Relaxed structures: I4/mmm Ca4As2O(001) on Fd-3m Si(110)

6 cells of Ca4As2O(001) on 6 of Si(110), with [010] along [1-1-1]; the film is strained by +3.8% and −2.1% in the plane and −0.2% along its normal. The learned potential PET-MAD placed the film on the substrate, for up to three pairs of terminations. DFT then relaxed up to 6 Å on each side of the interface, with the rest of the substrate held and the rest of the film rigid, and the same atoms of each slab alone.

The interface (36 As, 72 Ca, 12 H, 18 O and 144 Si atoms), relaxed in r2SCAN+rVV10:
282
Lattice="7.6806 5.431 0 -7.6806 10.862 0 0 0 60.48" pbc="T T F"
H 0.008 2.223 7.918
H -1.909 4.58 7.918
H 1.932 4.58 7.918
H 5.772 4.58 7.918
H -3.832 7.654 7.918
H 0.008 7.654 7.918
H 3.848 7.654 7.918
H -5.749 10.012 7.918
H -1.909 10.011 7.918
H 1.932 10.011 7.918
H -3.832 13.085 7.918
H 0.008 13.085 7.918
Si 0.008 1.355 9.135
Si -1.913 5.451 9.134
Si 1.927 5.451 9.134
Si 5.768 5.451 9.134
Si -3.832 6.786 9.135
Si 0.008 6.786 9.135
Si 3.849 6.786 9.135
Si -5.753 10.882 9.134
Si -1.913 10.882 9.134
Si 1.928 10.882 9.134
Si -3.832 12.217 9.135
Si 0.008 12.217 9.135
Si 0.006 2.723 11.034
Si 3.846 2.723 11.034
Si -1.913 4.077 11.033
Si 1.927 4.077 11.033
Si 5.767 4.077 11.033
Si -3.834 8.154 11.034
Si 0.006 8.154 11.034
Si 3.846 8.154 11.034
Si -5.754 9.508 11.033
Si -1.914 9.508 11.033
Si 1.927 9.508 11.033
Si 0.006 13.585 11.034
Si 0.004 1.359 12.947
Si -1.918 5.435 12.948
Si 1.922 5.435 12.948
Si 5.763 5.435 12.948
Si -3.836 6.79 12.947
Si 0.004 6.79 12.947
Si 3.844 6.79 12.947
Si -5.758 10.866 12.948
Si -1.918 10.866 12.948
Si 1.922 10.866 12.948
Si -3.836 12.221 12.947
Si 0.004 12.221 12.947
Si 0 2.716 14.862
Si 3.84 2.716 14.862
Si -1.92 4.073 14.862
Si 1.92 4.073 14.862
Si 5.76 4.073 14.862
Si -3.84 8.147 14.862
Si 0 8.146 14.862
Si 3.84 8.146 14.862
Si -5.76 9.504 14.862
Si -1.92 9.504 14.862
Si 1.92 9.504 14.862
Si 0 13.578 14.862
Si 0 1.358 16.782
Si -1.92 5.431 16.782
Si 1.92 5.431 16.782
Si 5.76 5.431 16.782
Si -3.84 6.789 16.782
Si 0 6.789 16.782
Si 3.84 6.789 16.782
Si -5.76 10.862 16.782
Si -1.92 10.862 16.782
Si 1.92 10.862 16.782
Si -3.84 12.22 16.782
Si 0 12.22 16.782
Si 0 2.716 18.702
Si 3.84 2.715 18.702
Si -1.92 4.073 18.702
Si 1.92 4.073 18.702
Si 5.76 4.073 18.702
Si -3.84 8.147 18.702
Si 0 8.146 18.702
Si 3.84 8.146 18.702
Si -5.76 9.504 18.702
Si -1.92 9.504 18.702
Si 1.92 9.504 18.702
Si 0 13.578 18.702
Si 0 1.358 20.622
Si -1.92 5.431 20.622
Si 1.92 5.431 20.622
Si 5.76 5.431 20.622
Si -3.84 6.789 20.622
Si 0 6.789 20.622
Si 3.84 6.789 20.622
Si -5.76 10.862 20.622
Si -1.92 10.862 20.622
Si 1.92 10.862 20.622
Si -3.84 12.22 20.622
Si 0 12.22 20.622
Si 0 2.716 22.542
Si 3.84 2.715 22.542
Si -1.92 4.073 22.542
Si 1.92 4.073 22.542
Si 5.76 4.073 22.542
Si -3.84 8.147 22.542
Si 0 8.146 22.542
Si 3.84 8.146 22.542
Si -5.76 9.504 22.542
Si -1.92 9.504 22.542
Si 1.92 9.504 22.542
Si 0 13.578 22.542
Si 0 1.358 24.462
Si -1.92 5.431 24.462
Si 1.92 5.431 24.462
Si 5.76 5.431 24.462
Si -3.84 6.789 24.462
Si 0 6.789 24.462
Si 3.84 6.789 24.462
Si -5.76 10.862 24.462
Si -1.92 10.862 24.462
Si 1.92 10.862 24.462
Si -3.84 12.22 24.462
Si 0 12.22 24.462
Si -0.013 2.738 26.327
Si 3.823 8.197 26.305
Si 1.887 9.52 26.347
Si -1.909 14.891 26.332
Si 1.937 4.015 26.361
Si -3.823 8.164 26.421
Si -0.043 8.158 26.358
Si -5.748 9.505 26.439
Si 0.007 13.563 26.382
Si -1.944 4.101 26.453
Si -1.937 9.555 26.465
Si -3.824 13.519 26.451
Si 3.861 6.72 28.06
Si 0.034 1.351 28.163
Si 1.929 5.433 28.215
Si 5.784 5.432 28.166
Si -0.029 6.715 28.187
Si 1.881 10.956 28.194
Si -3.858 6.839 28.393
Si -5.759 10.858 28.405
Si -0.058 12.307 28.369
Si -1.962 5.41 28.495
Si -1.936 10.871 28.504
Si -3.874 12.252 28.508
Si 2.055 9.369 29.839
Si 3.803 7.876 30.01
Si 0.062 2.608 30.09
Si 0.232 7.946 30.089
Si 1.853 4.266 30.245
Si 5.729 4.293 30.176
Si -1.945 3.689 30.254
Si -1.681 9.259 30.344
Si -0.253 13.669 30.32
Si 3.864 2.923 30.386
Si -3.962 8.136 30.449
Si -6.021 9.573 30.414
Ca 1.031 11.517 31.279
Ca -1.198 6.333 31.974
Ca 4.918 6.119 32.106
Ca 2.312 8.507 32.38
Ca -3.733 10.21 32.447
Ca 1.326 2.573 32.521
As 1.804 5.547 32.607
As -4.17 7.028 32.643
As -6.606 10.507 32.649
As -3.458 13.059 32.688
As -1.93 3.476 32.807
As -0.785 9.593 32.768
Ca -1.127 14.409 33.77
O 5.19 5.486 34.508
Ca -0.591 1.286 34.841
Ca 3.312 4.091 34.778
Ca -0.009 4.542 34.827
Ca -3.219 5.106 34.785
Ca -2.505 8.23 34.847
Ca -5.758 8.644 34.829
O 2.5 9.048 34.806
Ca 1.218 10.928 34.787
Ca 3.924 7.317 34.945
Ca 0.6 7.682 34.922
Ca -1.895 11.488 34.88
O 1.253 2.713 34.972
O -3.774 10.031 34.968
Ca -5.091 11.801 34.983
O 0.007 12.775 34.976
O -1.261 6.386 35.056
As -1.903 3.213 36.872
As 1.937 5.928 36.872
As -4.463 6.834 36.872
As -0.623 9.549 36.872
As -7.023 10.454 36.872
As -3.183 13.17 36.872
Ca 1.296 2.76 37.404
Ca 5.137 5.476 37.404
Ca -1.264 6.381 37.404
Ca 2.577 9.096 37.404
Ca -3.824 10.001 37.404
Ca 0.016 12.717 37.404
Ca -1.904 3.213 39.815
Ca 1.936 5.929 39.815
Ca -4.464 6.834 39.815
Ca -0.624 9.55 39.815
Ca -7.024 10.455 39.815
Ca -3.184 13.17 39.815
As 1.295 2.76 40.349
As 5.136 5.476 40.349
As -1.265 6.381 40.349
As 2.576 9.096 40.349
As -3.825 10.002 40.349
As 0.015 12.717 40.349
Ca -0.624 1.403 42.443
O -1.904 3.214 42.441
Ca 3.216 4.118 42.443
Ca 0.017 4.571 42.444
Ca -3.184 5.024 42.443
O 1.937 5.929 42.441
O -4.464 6.835 42.441
Ca 3.857 7.286 42.444
Ca 0.656 7.739 42.443
Ca -2.543 8.192 42.444
Ca -5.745 8.644 42.443
O -0.624 9.55 42.441
O -7.024 10.455 42.441
Ca 1.297 10.907 42.444
Ca -1.904 11.36 42.443
Ca -5.104 11.812 42.444
O -3.184 13.171 42.441
Ca -1.263 14.528 42.444
As 1.297 2.76 44.539
As 5.138 5.476 44.539
As -1.263 6.381 44.539
As 2.577 9.096 44.539
As -3.823 10.002 44.539
As 0.017 12.717 44.539
Ca -1.904 3.213 45.071
Ca 1.937 5.928 45.071
Ca -4.464 6.833 45.071
Ca -0.624 9.549 45.071
Ca -7.024 10.454 45.071
Ca -3.184 13.169 45.071
Ca 1.296 2.761 47.482
Ca 5.136 5.476 47.482
Ca -1.264 6.381 47.482
Ca 2.576 9.097 47.482
Ca -3.824 10.002 47.482
Ca 0.016 12.718 47.482
As -1.905 3.213 48.016
As 1.936 5.928 48.016
As -4.465 6.833 48.016
As -0.625 9.549 48.016
As -7.025 10.454 48.016
As -3.185 13.17 48.016
Ca -0.624 1.401 50.117
Ca 3.216 4.116 50.117
Ca 0.013 4.569 50.092
Ca -3.184 5.022 50.117
Ca 3.853 7.284 50.092
Ca 0.656 7.737 50.117
Ca -2.547 8.19 50.092
Ca -5.745 8.642 50.117
Ca 1.293 10.905 50.092
Ca -1.904 11.358 50.117
Ca -5.107 11.81 50.092
Ca -1.267 14.526 50.092
O 1.296 2.759 50.154
O 5.136 5.475 50.154
O -1.265 6.38 50.154
O 2.576 9.095 50.154
O -3.825 10.001 50.154
O 0.015 12.716 50.154
As -1.906 3.207 52.21
As 1.935 5.923 52.21
As -4.466 6.828 52.21
As -0.625 9.543 52.21
As -7.026 10.449 52.21
As -3.186 13.164 52.21
Ca 1.298 2.765 52.606
Ca 5.138 5.48 52.606
Ca -1.262 6.385 52.606
Ca 2.578 9.101 52.606
Ca -3.822 10.006 52.606
Ca 0.018 12.722 52.606

The strained slab of I4/mmm Ca4As2O(001) alone (36 As, 72 Ca and 18 O atoms), relaxed in r2SCAN+rVV10:
126
Lattice="7.6806 5.431 0 -7.6806 10.862 0 0 0 33.6" pbc="T T F"
Ca 1.289 2.761 6.631
Ca 5.127 5.474 6.631
Ca -1.274 6.379 6.631
Ca 2.569 9.096 6.629
Ca -3.835 9.997 6.631
Ca 0.008 12.72 6.631
As -1.914 3.204 7.029
As 1.927 5.917 7.029
As -4.471 6.822 7.03
As -0.635 9.54 7.03
As -7.035 10.444 7.03
As -3.193 13.159 7.031
Ca -0.631 1.395 9.118
O 1.287 2.754 9.076
Ca 3.207 4.114 9.121
Ca -3.193 5.018 9.122
O 5.128 5.47 9.075
O -1.273 6.375 9.077
Ca 3.847 7.281 9.149
Ca 0.647 7.732 9.118
Ca -5.753 8.637 9.12
O 2.569 9.091 9.074
O -3.833 9.995 9.076
Ca 1.285 10.9 9.149
Ca -1.913 11.352 9.119
O 0.008 12.711 9.074
Ca 0.004 4.564 9.151
Ca -2.553 8.186 9.152
Ca -5.113 11.807 9.15
Ca -1.275 14.521 9.151
As -1.912 3.209 11.237
As 1.928 5.924 11.237
As -4.472 6.829 11.237
As -0.632 9.545 11.237
As -7.033 10.45 11.237
As -3.192 13.165 11.237
Ca 1.287 2.756 11.769
Ca 5.128 5.471 11.769
Ca -1.273 6.376 11.769
Ca 2.567 9.092 11.769
Ca -3.833 9.997 11.769
Ca 0.007 12.712 11.769
Ca -1.913 3.209 14.18
Ca 1.927 5.925 14.18
Ca -4.474 6.83 14.18
Ca -0.633 9.545 14.18
Ca -7.034 10.45 14.18
Ca -3.193 13.166 14.18
As 1.286 2.756 14.714
As 5.126 5.471 14.714
As -1.274 6.376 14.714
As 2.566 9.092 14.714
As -3.834 9.997 14.714
As 0.006 12.713 14.714
Ca -0.634 1.399 16.808
O -1.913 3.209 16.806
Ca 3.207 4.114 16.808
Ca 0.007 4.566 16.809
Ca -3.194 5.019 16.808
O 1.927 5.925 16.806
O -4.473 6.83 16.806
Ca 3.848 7.282 16.809
Ca 0.647 7.735 16.808
Ca -2.553 8.187 16.809
Ca -5.754 8.64 16.808
O -0.633 9.546 16.806
O -7.033 10.451 16.806
Ca 1.287 10.903 16.809
Ca -1.914 11.355 16.808
Ca -5.113 11.808 16.809
O -3.193 13.166 16.806
Ca -1.273 14.523 16.809
As 1.288 2.756 18.904
As 5.128 5.471 18.904
As -1.272 6.377 18.904
As 2.568 9.092 18.904
As -3.832 9.997 18.904
As 0.008 12.713 18.904
Ca -1.913 3.208 19.436
Ca 1.927 5.924 19.436
Ca -4.473 6.829 19.436
Ca -0.633 9.544 19.436
Ca -7.034 10.45 19.436
Ca -3.193 13.165 19.436
Ca 1.287 2.756 21.847
Ca 5.127 5.472 21.847
Ca -1.273 6.377 21.847
Ca 2.567 9.092 21.847
Ca -3.834 9.998 21.847
Ca 0.007 12.713 21.847
As -1.914 3.208 22.381
As 1.926 5.924 22.381
As -4.474 6.829 22.381
As -0.634 9.544 22.381
As -7.035 10.45 22.381
As -3.194 13.165 22.381
Ca -0.634 1.397 24.482
O 1.286 2.755 24.519
Ca 3.207 4.112 24.482
Ca 0.004 4.565 24.457
Ca -3.194 5.017 24.482
O 5.127 5.47 24.519
O -1.274 6.376 24.519
Ca 3.844 7.28 24.457
Ca 0.647 7.733 24.482
Ca -2.557 8.185 24.457
Ca -5.754 8.638 24.482
O 2.566 9.091 24.519
O -3.834 9.996 24.519
Ca 1.284 10.901 24.457
Ca -1.914 11.353 24.482
Ca -5.117 11.806 24.457
O 0.006 12.712 24.519
Ca -1.276 14.522 24.457
As -1.915 3.203 26.575
As 1.925 5.918 26.575
As -4.475 6.824 26.575
As -0.635 9.539 26.575
As -7.035 10.444 26.575
As -3.195 13.16 26.575
Ca 1.289 2.76 26.971
Ca 5.129 5.476 26.971
Ca -1.272 6.381 26.971
Ca 2.569 9.097 26.971
Ca -3.832 10.002 26.971
Ca 0.009 12.717 26.971
